Relaxed surfaces of Zr2CN (R-3m)

Miller indices refer to the conventional cell with roughly a = 3.3 Å, c = 16.1 Å. A slab's termination, or an adsorbate's site, needn't be the most stable one. Unless it was free, the lattice is the bulk crystal's, which may come from another functional.

A (10-14) slab (4 C, 4 N and 8 Zr atoms), relaxed in RPBE:
16
Lattice="3.3075 0 0 0 6.618 0 0 0 22.0366" pbc="T T F"
N 1.654 1.664 7.525
C 1.654 4.951 7.511
Zr 0 3.317 7.638
Zr 0 6.612 7.61
N 0 3.308 9.772
C 0 6.615 9.802
Zr 1.654 1.629 9.884
Zr 1.654 4.99 9.882
Zr 0 0.024 12.153
C 1.654 1.656 12.234
Zr 0 3.281 12.154
N 1.654 4.963 12.265
Zr 1.654 1.659 14.427
Zr 1.654 4.954 14.399
C 0 3.32 14.526
N 0 6.607 14.511

A (10-14) slab with F added as an adsorbate (8 C, 1 F, 8 N and 16 Zr atoms), relaxed in RPBE with the first 16 atoms held:
33
Lattice="6.615 0 0 0 6.618 0 0 0 22.0366" pbc="T T F"
N 1.654 1.664 6.275
N 4.961 1.664 6.275
C 1.654 4.951 6.261
C 4.961 4.951 6.261
Zr 0 3.317 6.388
Zr 3.308 3.317 6.388
Zr 0 6.612 6.36
Zr 3.308 6.612 6.36
N 0 3.308 8.522
N 3.308 3.308 8.522
Zr 1.654 1.629 8.634
Zr 4.961 1.629 8.634
Zr 1.654 4.99 8.632
Zr 4.961 4.99 8.632
C 0 6.615 8.552
C 3.308 6.615 8.552
Zr 0.018 0.001 10.917
Zr 3.289 0.001 10.917
Zr 0.022 3.303 10.932
Zr 3.286 3.303 10.932
C 1.654 1.658 10.989
C 4.961 1.658 10.975
N 1.654 4.958 10.984
N 4.961 4.956 11.022
Zr 1.654 1.642 13.189
Zr 4.961 1.653 13.17
Zr 4.961 4.951 13.163
N 3.323 6.615 13.228
N 6.599 6.615 13.228
C 3.318 3.304 13.265
C 6.605 3.304 13.265
Zr 1.654 4.945 13.491
F 1.654 5.167 15.441
